Relaxed surfaces of La4Bi2O (I4mm)

Miller indices refer to the conventional cell with roughly a = 4.7 Å, c = 18.3 Å. A slab's termination, or an adsorbate's site, needn't be the most stable one. Unless it was free, the lattice is the bulk crystal's, which may come from another functional.

A (112) slab (8 Bi, 16 La and 4 O atoms, net moment 7.6 μB), relaxed in r2SCAN+rVV10 with the first 12 atoms held:
28
Lattice="6.6576 0 0 0 9.9535 0 0 0 27.0672" pbc="T T F"
Bi 0 1.363 11.557
La 3.329 1.971 11.772
La 1.664 8.344 12.268
La 4.993 8.344 12.268
La 0 4.498 12.669
Bi 3.329 5.354 12.973
O 0 8.514 14.094
Bi 3.329 0.25 14.694
La 0 0.858 14.909
La 1.664 7.231 15.405
La 4.993 7.231 15.405
La 3.329 3.384 15.806
O 0 0.803 8.081
Bi 3.329 2.563 8.395
La 0 2.937 8.699
La 1.696 9.527 9.012
La 4.961 9.527 9.012
La 3.329 5.55 9.688
Bi 0 6.491 9.784
O 3.329 9.616 10.865
Bi 0 4.253 16.004
O 3.329 7.474 17.473
La 3.329 9.724 17.872
Bi 0 9.015 18.03
La 1.661 5.906 18.47
La 4.997 5.906 18.47
La 0 2.365 18.698
Bi 3.329 3 19.157

A (001) slab (4 Bi, 8 La and 2 O atoms, net moment 2.6 μB), relaxed in r2SCAN+rVV10 with the first 4 atoms held:
14
Lattice="4.7077 0 0 0 4.7077 0 0 0 31.7196" pbc="T T F"
Bi 2.354 2.354 13.874
La 0 0 14.519
La 2.354 2.354 17.2
Bi 0 0 18.109
La 0 0 7.907
Bi 2.354 2.354 8.677
La 2.354 0 11.305
La 0 2.354 11.305
O 0 0 12.093
La 2.354 0 20.677
La 0 2.354 20.677
O 2.354 2.354 21.536
Bi 0 0 23.395
La 2.354 2.354 23.764

A (110) slab (8 Bi, 16 La and 4 O atoms, net moment 4.6 μB), relaxed in r2SCAN+rVV10:
28
Lattice="6.6576 0 0 -3.3288 9.3804 0 0 0 28.9553" pbc="T T F"
La -1.782 9.354 8.103
Bi 3.302 2.651 9.271
O 0.107 0.99 9.435
Bi -0.076 6.78 9.512
La -0.024 3.316 9.712
La 3.282 5.936 9.745
La 4.983 0.055 10.75
La 1.648 0.054 11.313
O 3.471 0.813 12.702
La 3.371 3.258 12.743
Bi 0.047 2.623 12.868
La -0.032 5.945 12.851
Bi 3.289 6.879 12.869
La 5.046 0.084 14.361
La 1.718 0.084 14.594
Bi 3.376 2.623 16.087
La 3.297 5.945 16.105
Bi -0.04 6.879 16.087
La 0.042 3.258 16.212
O 0.142 0.813 16.254
La 4.977 0.054 17.642
La 1.655 0.055 18.205
La 3.304 3.316 19.244
La -0.047 5.936 19.21
Bi 3.253 6.78 19.443
O 3.436 0.99 19.52
Bi -0.027 2.651 19.684
La 1.547 9.354 20.852

A (100) slab (10 Bi, 20 La and 5 O atoms, net moment 8.4 μB), relaxed in r2SCAN+rVV10:
35
Lattice="4.7077 0 0 0 18.7607 0 0 0 25.0553" pbc="T T F"
La 0 9.619 7.542
La 0 18.679 7.641
O 2.354 10.418 7.799
Bi 2.354 16.239 7.786
La 2.354 12.715 7.851
Bi 2.354 2.443 7.968
La 2.354 5.855 8.11
O 0 18.174 9.971
La 2.354 9.563 10.124
Bi 0 12.21 10.129
La 0 15.676 10.15
La 0 3.572 10.205
Bi 0 7.066 10.183
La 2.354 0.037 10.253
Bi 2.354 2.602 12.528
La 2.354 6.011 12.528
La 0 9.605 12.528
O 2.354 10.307 12.528
La 2.354 12.735 12.528
Bi 2.354 16.183 12.528
La 0 18.755 12.528
La 2.354 0.037 14.803
La 0 3.572 14.85
Bi 0 7.066 14.872
La 2.354 9.563 14.932
Bi 0 12.21 14.927
La 0 15.676 14.905
O 0 18.174 15.085
La 2.354 5.855 16.945
Bi 2.354 2.443 17.088
La 2.354 12.715 17.204
O 2.354 10.418 17.256
Bi 2.354 16.239 17.27
La 0 18.679 17.415
La 0 9.619 17.513

A (217) slab (14 Bi, 28 La and 7 O atoms, net moment 12.2 μB), relaxed in r2SCAN+rVV10 with the first 18 atoms held:
49
Lattice="10.5266 0 0 1.0527 11.9285 0 0 0 26.9027" pbc="T T F"
Bi 5.263 1.185 11.561
La 6.316 4.502 11.632
Bi 7.369 7.832 11.693
La 10.527 9.197 11.96
La 9.474 5.152 12.46
La 8.421 1.328 12.787
O 4.211 4.545 12.937
Bi 1.053 2.486 13.216
La 2.105 5.802 13.288
Bi 3.158 9.133 13.349
La 6.316 10.498 13.615
La 5.263 6.452 14.116
La 4.211 2.629 14.442
O 10.527 5.846 14.592
Bi 7.369 3.786 14.872
La 8.421 7.103 14.944
Bi 9.474 10.433 15.004
La 2.105 11.798 15.271
La 3.856 1.524 8.047
O 5.951 0.778 8.203
Bi 4.084 10.319 8.21
La 0.996 9.307 8.314
Bi 5.341 5.035 8.452
La 8.313 6.697 8.789
La 7.331 2.402 9.045
La 7.257 10.715 9.404
O 2.206 2.055 9.555
La 10.575 3.102 9.906
Bi 10.461 11.844 9.875
Bi 0.994 6.464 10.011
La 4.234 7.839 10.284
La 3.193 3.88 10.808
La 2.065 0.029 11.07
O 8.441 3.208 11.171
La 1.085 7.82 15.793
La 10.516 4.04 16.136
O 6.291 7.094 16.395
La 4.223 8.492 16.473
Bi 5.306 11.794 16.458
Bi 3.17 5.178 16.646
La 7.387 1.089 16.907
O 2.109 9.758 17.119
La 7.272 9.205 17.389
La 6.468 5.271 17.637
Bi 10.549 1.305 18.169
La 3.158 2.303 18.249
Bi 9.475 6.718 18.204
La 10.567 9.989 18.314
La 3.345 10.779 18.937

A (213) slab (12 Bi, 24 La and 6 O atoms, net moment 13.3 μB), relaxed in r2SCAN+rVV10 with the first 19 atoms held:
42
Lattice="9.9535 0 0 1.1133 10.4676 0 0 0 28.2473" pbc="T T F"
Bi 6.467 5.664 11.738
O 9.627 2.152 11.811
La 5.611 8.931 12.446
La 8.344 0.171 12.562
La 1.971 1.908 12.588
Bi 1.363 5.148 13.38
La 8.344 3.347 13.56
Bi 5.354 1.548 13.734
O 9.627 8.503 13.806
La 4.498 4.815 14.441
La 8.344 6.523 14.557
La 1.971 8.259 14.584
Bi 0.25 1.032 15.375
La 8.344 9.699 15.555
Bi 5.354 7.899 15.729
O 8.514 4.387 15.801
La 3.384 0.699 16.437
La 7.231 2.407 16.553
La 0.858 4.143 16.579
O 1.972 10.061 8.145
La 10.8 8.136 8.392
La 4.139 10.1 8.867
Bi 2.549 2.904 9.347
La 9.599 1.097 9.497
Bi 7.676 9.882 9.668
O 0.703 6.363 9.807
La 9.576 4.344 10.491
La 5.574 2.536 10.598
La 3.049 6.025 10.663
Bi 2.435 9.232 11.459
La 9.382 7.531 11.568
Bi 10.129 7.374 17.505
Bi 4.232 3.809 17.654
La 7.214 5.477 17.741
O 7.399 0.224 18.165
La 3.461 7.091 18.288
La 9.709 0.056 18.394
La 7.015 8.786 18.528
La 5.995 1.605 19.45
Bi 8.975 3.204 19.496
Bi 4.144 10.195 19.662
La 2.145 2.842 19.948

A (107) slab (20 Bi, 40 La and 10 O atoms, net moment 21.8 μB), relaxed in r2SCAN+rVV10 with the first 26 atoms held:
70
Lattice="4.7077 0 0 0 37.9197 0 0 0 27.2855" pbc="T T F"
La 0 1.619 11.773
La 2.354 20.579 11.773
O 2.354 15.282 11.984
O 0 34.242 11.984
Bi 0 18.214 12.377
Bi 2.354 37.174 12.377
La 2.354 12.855 12.478
La 0 31.815 12.478
Bi 0 7.486 12.564
Bi 2.354 26.446 12.564
La 2.354 4.991 12.938
La 0 23.951 12.938
La 0 10.809 13.643
La 2.354 29.769 13.643
La 2.354 16.488 14.102
La 0 35.448 14.102
O 2.354 11.191 14.313
O 0 30.151 14.313
Bi 0 14.123 14.706
Bi 2.354 33.083 14.706
La 2.354 8.764 14.807
La 0 27.724 14.807
Bi 0 3.395 14.893
Bi 2.354 22.355 14.893
La 2.354 0.9 15.268
La 0 19.86 15.268
La 0 2.404 7.839
Bi 0 15.678 8.05
Bi 2.354 34.559 8.062
La 2.354 13.326 8.35
La 0 32.252 8.37
La 2.354 0.048 8.887
La 0 19.288 9.041
O 0 0.44 9.385
O 2.354 19.21 9.593
La 0 5.676 9.729
La 2.354 24.642 9.776
Bi 2.354 3.343 10.021
Bi 0 22.376 10.015
La 2.354 16.871 10.145
Bi 0 11.544 10.178
Bi 2.354 30.489 10.203
La 0 35.904 10.16
La 2.354 8.985 10.548
La 0 27.91 10.535
La 0 14.829 11.364
La 2.354 33.83 11.363
La 0 6.668 15.938
La 2.354 25.683 15.936
La 2.354 12.374 16.404
La 0 31.316 16.402
O 2.354 7.063 16.623
O 0 26.081 16.637
Bi 2.354 18.08 17.037
La 0 23.543 17.032
Bi 0 37.116 17.04
La 2.354 4.521 17.073
Bi 0 10.012 17.149
Bi 2.354 28.977 17.188
La 0 15.895 17.448
La 2.354 34.827 17.511
O 0 21.223 17.588
O 2.354 2.056 17.804
La 2.354 21.123 18.128
La 0 2.44 18.274
La 2.354 7.999 18.655
La 0 26.948 18.679
Bi 2.354 24.559 19.225
La 2.354 0.072 19.283
Bi 0 5.717 19.267

A (318) slab (18 Bi, 36 La and 9 O atoms, net moment 18.7 μB), relaxed in r2SCAN+rVV10 with the first 23 atoms held:
63
Lattice="11.9748 0 0 -5.5521 13.8128 0 0 0 26.4644" pbc="T T F"
La -0.888 9.27 11.103
Bi 2.6 2.649 11.591
Bi 4.78 13.152 11.834
O 7.077 1.24 12.131
La 8.061 6.449 12.18
La 4.159 5.683 12.346
La 1.383 12.589 12.346
La 0.037 4.828 12.36
Bi -2.027 12.021 12.847
Bi 5.705 8.711 13.091
La 8.986 2.008 13.437
O 2.45 10.612 13.387
La 0.962 0.387 13.617
La 5.085 1.242 13.603
La 2.309 8.148 13.603
Bi -1.102 7.579 14.104
Bi 6.63 4.27 14.348
O 3.375 6.17 14.644
La 4.359 11.379 14.694
La 3.234 3.707 14.859
La -3.664 9.758 14.874
La 0.458 10.613 14.859
Bi -0.176 3.138 15.361
Bi 5.309 2.404 8.048
La 4.601 12.033 8.219
Bi -4.282 12.789 8.223
O 9.841 0.41 8.571
La 7.056 5.15 8.571
La 2.734 4.27 8.775
La -0.939 5.992 8.935
Bi 8.576 8.133 9.229
Bi 0.996 11.656 9.173
La 7.888 0.899 9.625
La -0.343 1.482 9.595
O 5.083 10.186 9.552
La 5.201 7.751 9.709
La -1.689 13.713 9.71
Bi 1.785 7.117 10.336
Bi 9.353 3.769 10.562
O 6.168 5.702 10.731
La 7.138 10.818 10.828
La 3.238 10.132 11.099
La 5.973 3.25 11.224
Bi 2.002 13.681 15.625
O 4.363 1.782 15.999
La 5.215 6.879 15.985
La -1.415 13.14 15.995
La 1.332 6.188 16.065
La 9.395 5.466 16.221
Bi -4.803 12.521 16.468
Bi 2.796 9.158 16.999
La 6.091 2.559 17.189
O -0.437 11.084 17.216
La 10.279 0.853 17.329
La 2.305 1.513 17.491
La -0.664 8.477 17.519
O -0.678 6.045 17.655
Bi 7.909 8.148 17.806
Bi 3.506 4.629 18.175
La 5.563 10.364 18.241
La 1.393 11.911 18.298
La -2.471 11.148 18.51
La 0.177 4.215 18.599

A (105) slab (8 Bi, 16 La and 4 O atoms, net moment 10 μB), relaxed in r2SCAN+rVV10 with the first 11 atoms held:
28
Lattice="4.7077 0 0 -2.3538 15.05 0 0 0 26.4615" pbc="T T F"
La 0 4.046 11.306
La 0 13.239 11.511
Bi 0 7.484 11.844
O 2.354 4.526 11.909
La 2.354 2.205 12.773
Bi 2.354 11.965 13.688
La 2.354 6.046 13.815
La 0 0.364 14.24
La 0 9.557 14.445
O 2.354 0.845 14.843
Bi 0 3.803 14.778
Bi 0 4.366 7.954
La 0 8.037 8.341
La 2.354 13.506 8.266
La 2.354 1.88 8.48
Bi 0 11.277 8.819
O 2.354 8.077 8.907
La 2.354 5.852 9.824
Bi 0 0.652 10.75
La 2.354 9.774 10.784
La 0 13.467 15.677
Bi 2.354 8.152 16.457
O 0 11.096 16.743
La 2.354 2.143 16.756
La 2.354 11.556 17.156
La 0 5.979 17.257
Bi 2.354 14.941 17.64
La 0 9.376 18.524

A (101) slab (6 Bi, 12 La and 3 O atoms, net moment 6.5 μB), relaxed in r2SCAN+rVV10 with the first 7 atoms held:
21
Lattice="4.7077 0 0 -2.3538 9.6712 0 0 0 28.4887" pbc="T T F"
La 0 8.588 12.386
O 2.354 9.335 12.574
La 0 2.028 13.167
Bi 0 5.51 14.041
La 2.354 8.015 14.669
Bi 2.354 0.83 15.293
La 2.354 4.056 16.103
La 2.354 0.579 7.593
O 0 0.921 7.984
La 0 3.297 8.786
Bi 0 6.752 9.498
La 2.354 9.17 10.032
Bi 2.354 1.975 10.717
La 2.354 5.246 11.56
La 0 7.256 16.829
O 2.354 6.536 17.05
La 0 0.951 17.709
Bi 0 4.231 18.672
La 2.354 6.612 19.378
Bi 0 9.01 19.667
La 2.354 2.524 20.246

A (101) slab (10 Bi, 20 La and 5 O atoms, net moment 10.3 μB), relaxed in r2SCAN+rVV10 with the first 7 atoms held:
35
Lattice="4.7077 0 0 -2.3538 9.6712 0 0 0 37.6209" pbc="T T F"
La 0 7.442 16.952
O 2.354 8.19 17.14
La 0 0.883 17.733
Bi 0 4.365 18.607
La 2.354 6.869 19.235
Bi 0 9.355 19.859
La 2.354 2.91 20.669
La 2.354 0.862 7.476
O 0 0.942 7.94
La 0 3.388 8.848
Bi 0 6.761 9.569
La 2.354 9.179 9.927
Bi 2.354 1.931 10.706
La 2.354 5.203 11.544
La 0 8.562 12.43
O 2.354 9.299 12.478
La 0 2.002 13.137
Bi 0 5.485 14.062
La 2.354 8.024 14.673
Bi 2.354 0.843 15.288
La 2.354 4.056 16.118
La 0 6.269 21.542
O 2.354 7.039 21.717
La 2.354 9.356 22.306
Bi 0 3.131 23.099
La 2.354 5.618 23.786
Bi 0 8.161 24.466
La 2.354 1.954 25.353
La 0 5.018 25.962
O 2.354 4.232 26.125
La 2.354 8.454 26.846
Bi 0 2.069 27.925
La 2.354 4.503 28.501
Bi 0 6.85 28.78
La 2.354 0.328 29.434

A (312) slab (14 Bi, 28 La and 7 O atoms, net moment 12.6 μB), relaxed in r2SCAN+rVV10 with the first 19 atoms held:
49
Lattice="9.9535 0 0 -4.4531 14.2053 0 0 0 25.4065" pbc="T T F"
Bi -1.977 13.421 11.042
La 0.858 6.509 11.143
La 8.344 3.396 11.375
La 6.117 10.498 11.375
La 5.611 0.199 11.563
Bi 4.241 7.57 11.705
O -0.326 1.458 12.231
Bi -0.863 9.09 12.512
La 1.971 2.178 12.613
La 7.231 6.167 12.845
La 5.004 13.27 12.845
La 2.271 10.073 13.033
Bi 5.354 3.239 13.176
O 6.288 11.332 13.701
Bi 0.25 4.759 13.982
La -1.369 12.052 14.083
La 8.344 1.836 14.315
La 6.117 8.938 14.315
La 3.384 5.741 14.503
O -3.505 14.108 8.048
Bi 0.284 7.912 8.082
La -3.533 11.797 8.112
La 2.996 0.835 8.357
La -1.314 4.979 8.368
Bi 6.413 2.249 8.853
La 3.273 8.858 8.862
O -2.46 10.263 9.328
Bi 1.418 3.505 9.495
La 9.436 0.71 9.659
La 7.243 7.86 9.674
La -0.193 10.818 9.746
Bi 3.212 11.926 10.177
La 4.475 4.524 10.265
O -1.492 5.758 10.559
Bi 2.126 13.122 14.576
O 5.938 6.535 15.159
La -0.061 7.784 15.445
Bi 1.245 0.35 15.625
La 4.484 1.346 15.764
La 7.105 4.327 15.975
La 5.092 11.58 16.004
Bi 3.012 8.882 16.101
La 0.904 3.365 16.821
O 8.676 2.679 16.888
Bi -2.049 9.905 16.974
La 0.968 11.408 17.067
La 7.923 0.567 17.285
La 5.597 7.182 17.267
Bi 4.108 4.174 17.483

A (215) slab (12 Bi, 24 La and 6 O atoms, net moment 11.4 μB), relaxed in r2SCAN+rVV10 with the first 18 atoms held:
42
Lattice="10.5266 0 0 -5.2633 10.7561 0 0 0 26.4479" pbc="T T F"
La 5.263 5.095 11.156
La -4.211 9.169 11.284
Bi 7.369 2.344 11.492
O 0 4.423 11.533
La -2.105 5.61 12.074
Bi -1.053 8.892 12.646
La 0 2.297 12.726
La 1.053 6.125 12.992
La 2.105 10.2 13.12
Bi 3.158 3.375 13.328
O 6.316 5.453 13.369
La 4.211 6.641 13.91
Bi 5.263 9.922 14.482
La 6.316 3.327 14.562
La -3.158 7.156 14.828
La 3.158 0.474 14.956
Bi -1.053 4.405 15.164
O 2.105 6.483 15.205
Bi 5.275 0.05 7.944
La 5.959 3.164 8.047
O 8.095 2.445 8.142
Bi -3.119 6.575 9.04
La 8.334 0.361 9.074
La -1.061 3.901 9.229
La -0.13 8.097 9.526
Bi 1.012 1.247 9.642
O 4.318 3.506 9.617
La 2.152 4.419 10.161
La 4.176 1.265 10.849
Bi 3.099 7.844 10.8
La -0.119 7.678 15.599
Bi 6.331 0.22 16.197
La 2.101 4.363 16.288
La 2.959 8.247 16.74
La 9.515 1.408 16.76
Bi 5.231 5.621 17.127
La -4.127 8.85 17.63
Bi 2.197 1.34 18.053
La 5.282 2.502 18.234
La -2.091 5.786 18.187
La -0.836 9.412 18.572
O -2.422 7.849 18.996
